Relaxed structures from a DFT study of the aqueous equilibrium [Co(H2O)6]³⁺ + C4H4O6²⁻ ⇌ [Co(C4H4O6)(H2O)4]⁺ + 2 H2O; ligand, in any protonation state: L-tartrate

They can include metastable forms and fragments. Learned potentials proposed many of the starting structures.

A dissolved species (4 C, 1 Co, 12 H and 10 O atoms, charge +1, singlet), relaxed in B3LYP-D4 in a continuum of water:
27
pbc="F F F"
Co 1.266 0.609 0.003
O 0.988 -0.126 -1.69
C -0.265 -0.301 -1.998
O -0.633 -0.771 -3.071
C -1.243 0.12 -0.893
O -0.562 0.751 0.155
C -2.02 -1.114 -0.394
O -1.129 -2.082 0.155
C -3.03 -0.686 0.675
O -3.904 0.13 0.46
O -2.892 -1.263 1.86
H -1.978 0.805 -1.353
H -2.592 -1.543 -1.231
O 1.29 -1.16 0.763
O 1.324 2.374 -0.811
O 1.488 1.331 1.812
O 3.238 0.549 -0.154
H -1.238 -2.939 -0.288
H -2.135 -1.886 1.817
H 0.415 -1.613 0.599
H 1.384 -1.103 1.73
H 1.787 3.033 -0.263
H 0.408 2.7 -0.893
H 2.209 1.979 1.902
H 0.681 1.779 2.12
H 3.545 0.759 -1.054
H 3.598 -0.333 0.043

A dissolved species (4 C, 1 Co, 10 H and 9 O atoms, charge +1, singlet), relaxed in B3LYP-D4 in a continuum of water:
24
pbc="F F F"
Co 0.958 0.379 0.192
O -0.183 0.457 1.673
C -1.121 -0.449 1.674
O -1.965 -0.556 2.55
C -1.106 -1.347 0.434
O 0.282 -1.393 0.034
C -1.936 -0.762 -0.72
O -3.299 -0.873 -0.41
C -1.566 0.683 -1.104
O -0.349 1.1 -0.939
O -2.432 1.383 -1.624
H -1.449 -2.361 0.672
H -1.684 -1.364 -1.617
O 2.126 0.16 -1.349
O 2.432 -0.224 1.313
O 1.547 2.179 0.54
H 2.61 -1.177 1.214
H 2.45 2.356 0.219
H 1.801 0.647 -2.127
H -3.771 -0.187 -0.916
H 2.23 -0.095 2.257
H 0.41 -1.825 -0.834
H 0.97 2.812 0.074
H 3.042 0.458 -1.205

A dissolved species (4 C, 1 Co, 12 H and 10 O atoms, charge +1, singlet), relaxed in B3LYP-D4 in a continuum of water:
27
pbc="F F F"
Co -0.319 -1.052 -0.963
O 0.48 -1.897 0.496
C 0.524 -1.17 1.575
O 1.032 -1.554 2.624
C -0.122 0.216 1.419
O -0.735 0.339 0.168
C 0.93 1.319 1.645
O 1.987 1.173 0.712
C 0.315 2.707 1.512
O 0.756 3.545 0.751
O -0.712 2.899 2.327
H -0.865 0.304 2.233
H 1.31 1.231 2.678
O -2.008 -1.902 -0.512
O 1.329 -0.198 -1.453
O 0.159 -2.56 -2.151
O -1.182 -0.17 -2.49
H 2.03 -0.853 -1.615
H -0.446 -2.67 -2.906
H -2.584 -2.051 -1.283
H -1.906 0.416 -2.207
H 2.324 2.056 0.475
H -0.549 0.405 -2.955
H -2.501 -1.304 0.079
H 1.647 0.379 -0.697
H 0.164 -3.416 -1.689
H -1.057 3.808 2.226

A dissolved species (4 C, 1 Co, 12 H and 10 O atoms, charge +1, singlet), relaxed in B3LYP-D4 in a continuum of water:
27
pbc="F F F"
Co -0.041 -1.028 -0.93
O 0.508 0.502 -1.844
C 1.104 1.382 -1.092
O 1.548 2.442 -1.523
C 1.188 0.986 0.389
O 0.719 -0.317 0.584
C 0.381 1.99 1.236
O -0.996 1.956 0.871
C 0.525 1.643 2.72
O 1.601 1.603 3.281
O -0.605 1.388 3.364
H 2.248 1.077 0.689
H 0.795 3 1.096
O -0.522 -2.639 0.078
O 1.669 -1.852 -1.38
O -1.729 -0.179 -0.556
O -0.807 -1.794 -2.591
H -1.303 2.837 0.605
H -1.353 1.479 2.734
H -0.515 -2.468 1.037
H -1.4 -3.009 -0.122
H 1.814 -2.676 -0.881
H 1.721 -2.1 -2.32
H -1.577 0.632 0.007
H -2.326 -0.753 -0.045
H -1.633 -1.356 -2.859
H -1.014 -2.744 -2.548

A dissolved species (4 C, 1 Co, 12 H and 10 O atoms, charge +1, singlet), relaxed in B3LYP-D4 in a continuum of water:
27
pbc="F F F"
Co -0.858 0.362 0.912
O -1.857 -0.075 -0.602
C -1.294 -0.943 -1.395
O -1.837 -1.382 -2.402
C 0.124 -1.346 -0.972
O 0.4 -0.852 0.321
C 1.136 -0.812 -2.003
O 0.895 0.588 -2.167
C 2.594 -1.013 -1.543
O 3.473 -1.363 -2.31
O 2.844 -0.722 -0.279
H 0.185 -2.448 -0.978
H 1.001 -1.337 -2.958
O -1.772 -1.072 1.861
O 0.199 0.701 2.523
O -2.251 1.616 1.525
O -0.024 1.812 -0.032
H 1.413 0.95 -2.904
H 1.955 -0.603 0.199
H -2.741 -0.994 1.808
H -1.555 -1.076 2.811
H 0.169 1.619 2.844
H 1.141 0.488 2.399
H -2.086 2.528 1.226
H -2.35 1.667 2.492
H 0.683 2.227 0.493
H 0.412 1.48 -0.87

A dissolved species (4 C, 1 Co, 10 H and 9 O atoms, charge +1, singlet), relaxed in B3LYP-D4 in a continuum of water:
24
pbc="F F F"
Co 0.175 0.735 -0.653
O 1.124 0.85 0.956
C 1.266 -0.29 1.576
O 1.843 -0.415 2.646
C 0.597 -1.462 0.851
O 0.544 -1.132 -0.558
C -0.865 -1.66 1.274
O -0.904 -2.175 2.578
C -1.734 -0.393 1.152
O -2.721 -0.297 1.879
O -1.448 0.499 0.257
H 1.16 -2.393 0.986
H -1.297 -2.374 0.546
O -0.816 0.566 -2.332
O 1.843 1.014 -1.615
O -0.158 2.632 -0.61
H 1.382 -1.356 -1.008
H -1.764 -1.927 2.962
H -0.458 1.07 -3.084
H -0.873 -0.358 -2.635
H 2.518 1.426 -1.045
H 1.781 1.574 -2.41
H -0.161 3.057 -1.487
H -1.036 2.81 -0.223

A dissolved species (4 C, 1 Co, 12 H and 10 O atoms, charge +1, singlet), relaxed in B3LYP-D4 in a continuum of water:
27
pbc="F F F"
Co -0.444 -1.076 -0.776
O 0.283 -1.861 0.752
C 0.264 -1.094 1.805
O 0.656 -1.461 2.909
C -0.275 0.318 1.537
O -0.812 0.406 0.249
C 0.865 1.339 1.743
O 1.941 0.974 0.898
C 0.319 2.74 1.481
O -0.518 3.25 2.201
O 0.832 3.33 0.409
H -1.046 0.528 2.3
H 1.173 1.312 2.801
O -2.17 -1.843 -0.286
O 1.288 -0.387 -1.259
O -0.058 -2.703 -1.847
O -1.308 -0.227 -2.314
H 1.247 0.169 -2.056
H -0.668 -2.858 -2.589
H -2.129 -2.812 -0.19
H -0.875 -0.39 -3.171
H 2.716 1.539 1.041
H -1.344 0.741 -2.21
H -2.844 -1.67 -0.967
H 1.632 0.205 -0.528
H 0.834 -2.688 -2.236
H 0.441 4.22 0.303

A dissolved species (4 C, 1 Co, 12 H and 10 O atoms, charge +1, singlet), relaxed in B3LYP-D4 in a continuum of water:
27
pbc="F F F"
Co 1.123 0.041 0.832
O 1.811 0.124 -0.9
C 0.992 0.633 -1.775
O 1.294 0.817 -2.949
C -0.396 0.965 -1.207
O -0.405 0.832 0.185
C -1.44 0.04 -1.869
O -1.038 -1.301 -1.66
C -2.819 0.369 -1.301
O -3.348 1.449 -1.476
O -3.37 -0.623 -0.612
H -0.637 2 -1.506
H -1.481 0.272 -2.947
O 1.893 1.802 1.166
O 0.373 0.079 2.641
O 2.794 -0.79 1.506
O 0.427 -1.72 0.488
H -1.628 -1.924 -2.112
H -4.251 -0.351 -0.289
H 1.76 2.081 2.09
H 2.855 1.825 1.016
H 0.603 -0.685 3.2
H -0.6 0.119 2.624
H 2.758 -1.763 1.489
H 3.03 -0.55 2.419
H -0.202 -1.689 -0.291
H -0.096 -2.051 1.239

A dissolved species (4 C, 1 Co, 12 H and 10 O atoms, charge +1, quintet), relaxed in B3LYP-D4 in a continuum of water:
27
pbc="F F F"
Co 0.016 0.791 -1.516
O 1.611 0.665 -0.373
C 1.709 -0.137 0.631
O 2.677 -0.199 1.386
C 0.494 -1.053 0.862
O -0.431 -0.893 -0.216
C -0.192 -0.703 2.188
O -0.472 0.679 2.203
C -1.467 -1.53 2.375
O -2.569 -1.046 2.517
O -1.215 -2.835 2.383
H 0.848 -2.091 0.903
H 0.499 -0.976 3.004
O 0.693 2.459 -2.511
O -1.458 0.42 -2.466
O -0.904 2.022 -0.107
O 1.178 -0.457 -2.823
H -0.837 1.618 0.796
H 0.83 3.262 -1.979
H -1.794 -0.488 -2.564
H 1.014 -0.305 -3.769
H -0.507 2.906 -0.034
H -0.831 0.948 3.063
H -2.043 -3.337 2.514
H 1.505 2.337 -3.032
H 2.136 -0.345 -2.702
H -0.493 -1.714 -0.732

A dissolved species (4 C, 1 Co, 14 H and 11 O atoms, charge +1, quintet), relaxed in B3LYP-D4 in a continuum of water:
30
pbc="F F F"
Co -0.556 0.305 -1.419
O -0.291 -0.913 0.31
C 0.563 -1.825 0.382
O 0.821 -2.749 -0.386
C 1.517 -1.707 1.735
O 1.265 -2.765 2.474
C 1.385 -0.323 2.415
O 1.95 0.643 1.553
C -0.035 -0.003 2.865
O -0.713 -0.774 3.513
O -0.439 1.237 2.562
H 2.511 -1.745 1.23
H 1.973 -0.39 3.347
O -0.744 1.535 -3.13
O -1.083 1.892 -0.149
O 1.488 0.797 -1.161
O -2.599 -0.259 -1.601
O 0.017 -1.334 -2.644
H 2.179 1.445 2.047
H -1.313 1.396 2.969
H -1.648 1.689 -3.45
H -0.238 1.248 -3.909
H -2.026 2.122 -0.122
H -0.818 1.727 0.779
H 1.709 0.833 -0.199
H 1.755 1.651 -1.534
H -3.166 -0.036 -0.845
H -3.069 0.069 -2.385
H 0.301 -2.069 -2.053
H -0.696 -1.694 -3.195

A dissolved species (4 C, 1 Co, 12 H and 10 O atoms, charge +1, quintet), relaxed in B3LYP-D4 in a continuum of water:
27
pbc="F F F"
Co 0.047 0.65 -1.599
O 1.626 0.687 -0.416
C 1.744 -0.089 0.606
O 2.71 -0.111 1.366
C 0.555 -1.036 0.858
O -0.359 -0.951 -0.241
C -0.157 -0.653 2.161
O -0.459 0.723 2.128
C -1.42 -1.495 2.361
O -2.531 -1.022 2.476
O -1.149 -2.794 2.413
H 0.94 -2.06 0.944
H 0.527 -0.888 2.995
O 0.9 2.242 -2.675
O -1.477 0.476 -2.541
O -0.902 1.957 -0.246
O 1.064 -0.662 -2.883
H -0.824 1.601 0.676
H 1.687 2.616 -2.242
H -2.303 0.828 -2.166
H 1.839 -0.27 -3.32
H -0.482 2.833 -0.229
H -0.85 1.009 2.968
H -1.971 -3.304 2.549
H 0.297 2.993 -2.81
H 1.388 -1.47 -2.45
H -0.439 -1.812 -0.685

A dissolved species with 12 outer waters (4 C, 1 Co, 36 H and 22 O atoms, charge +1, singlet), relaxed in B3LYP-D4 in a continuum of water:
63
pbc="F F F"
Co -0.465 -0.632 0.209
O 0.643 -1.573 1.384
C 1.319 -0.838 2.201
O 2.125 -1.311 3.01
C 1.033 0.664 2.093
O 0.037 0.898 1.142
C 2.314 1.444 1.742
O 2.836 0.99 0.504
C 2.023 2.94 1.654
O 2.301 3.56 0.632
O 1.493 3.444 2.732
H 0.714 0.991 3.1
H 3.051 1.296 2.551
O -1.932 -0.85 1.463
O 1.021 -0.365 -0.998
O -0.948 -2.301 -0.707
O -1.592 0.373 -1.028
H 1.511 -1.232 -1.23
H -0.92 -2.224 -1.705
H -2.556 -1.558 1.172
H -2.55 0.095 -1.016
H 3.094 1.777 -0.011
H -1.596 1.327 -0.767
H -2.488 -0.017 1.507
H 1.694 0.201 -0.536
H -0.324 -3.033 -0.447
H 1.286 4.453 2.668
O -3.513 -2.706 0.218
H -2.681 -2.916 -0.256
H -3.885 -3.546 0.527
O 0.951 5.954 2.683
H 1.219 6.253 1.776
H -0.007 6.097 2.734
O 0.312 0.358 -3.599
H -0.279 1.125 -3.628
H 0.576 0.279 -2.655
O 1.967 6.287 0.195
H 2.098 5.313 0.241
H 1.348 6.427 -0.538
O -0.887 -2.06 -3.358
H -1.74 -2.155 -3.807
H -0.574 -1.135 -3.543
O 2.308 -2.533 -1.59
H 1.873 -3.216 -1.027
H 2.089 -2.806 -2.513
O -3.555 1.282 1.403
H -2.98 1.99 1.047
H -4.006 0.918 0.614
O 0.818 -4.225 0.013
H 0.72 -5.156 -0.235
H 1.252 -4.215 0.906
O 1.433 -3.374 -4.07
H 0.547 -2.959 -3.945
H 1.811 -2.933 -4.846
O -1.487 2.799 0.23
H -0.768 2.292 0.695
H -1.096 3.629 -0.08
O -4.188 -0.292 -0.878
H -4.741 -0.284 -1.674
H -4.166 -1.225 -0.563
O 2.172 -4.084 2.396
H 1.773 -4.565 3.137
H 2.165 -3.138 2.674
